Relaxed crystal structures

GaAlN2 (P3m1), relaxed in r2SCAN:
{"group": "P3m1", "cell": {"a": 3.145, "c": 15.26}, "sites": [["Al", "1b", "1/3", "2/3", 0], ["N", "1b", "1/3", "2/3", 0.1242], ["Al", "1c", "2/3", "1/3", 0.1625], ["N", "1c", "2/3", "1/3", 0.2866], ["Al", "1b", "1/3", "2/3", 0.3248], ["N", "1b", "1/3", "2/3", 0.449], ["Ga", "1c", "2/3", "1/3", 0.4921], ["N", "1c", "2/3", "1/3", 0.6204], ["Ga", "1b", "1/3", "2/3", 0.6627], ["N", "1b", "1/3", "2/3", 0.791], ["Ga", "1c", "2/3", "1/3", 0.8336], ["N", "1c", "2/3", "1/3", 0.9623]]}

MgAl2HfN4 (R3m), relaxed in r2SCAN:
{"group": "R3m", "cell": {"a": 3.148, "c": 30.668}, "sites": [["Al", "3a", 0, 0, 0], ["N", "3a", 0, 0, 0.0608], ["Al", "3a", 0, 0, 0.4144], ["N", "3a", 0, 0, 0.4748], ["Hf", "3a", 0, 0, 0.1764], ["N", "3a", 0, 0, 0.8863], ["Mg", "3a", 0, 0, 0.5919], ["N", "3a", 0, 0, 0.3106]]}

GaAlAs2 (P-4m2), relaxed in r2SCAN:
{"group": "P-4m2", "cell": {"a": 4.012, "c": 17.005}, "sites": [["Al", "1a", 0, 0, 0], ["Al", "2f", 0.5, 0.5, 0.167], ["Ga", "2e", 0, 0, 0.3337], ["Ga", "1c", 0.5, 0.5, 0.5], ["As", "2g", 0, 0.5, 0.0835], ["As", "2g", 0, 0.5, 0.7498], ["As", "2g", 0, 0.5, 0.4169]]}

Al5Sb2As3 (I-4m2), relaxed in r2SCAN:
{"group": "I-4m2", "cell": {"a": 4.16, "c": 29.321}, "sites": [["As", "2a", 0, 0, 0], ["As", "4e", 0, 0, 0.4066], ["Sb", "4e", 0, 0, 0.1952], ["Al", "4f", 0, 0.5, 0.0466], ["Al", "4f", 0, 0.5, 0.8597], ["Al", "2c", 0, 0.5, 0.25]]}

LaAlN2 (C2/c), relaxed in r2SCAN:
{"group": "C2/c", "cell": {"a": 7.384, "b": 8.364, "c": 5.054, "beta": 125.88}, "sites": [["La", "4e", 0, 0.3498, 0.25], ["Al", "4e", 0, 0.9688, 0.25], ["N", "8f", 0.1777, 0.1096, 0.1845]]}

GaAl4N5 (P3m1), relaxed in r2SCAN:
{"group": "P3m1", "cell": {"a": 3.114, "c": 12.63}, "sites": [["Al", "1a", 0, 0, 0], ["N", "1a", 0, 0, 0.1496], ["Al", "1b", "1/3", "2/3", 0.197], ["N", "1b", "1/3", "2/3", 0.3466], ["Ga", "1c", "2/3", "1/3", 0.4007], ["N", "1c", "2/3", "1/3", 0.5562], ["Al", "1a", 0, 0, 0.6036], ["N", "1a", 0, 0, 0.7541], ["Al", "1b", "1/3", "2/3", 0.8027], ["N", "1b", "1/3", "2/3", 0.9523]]}
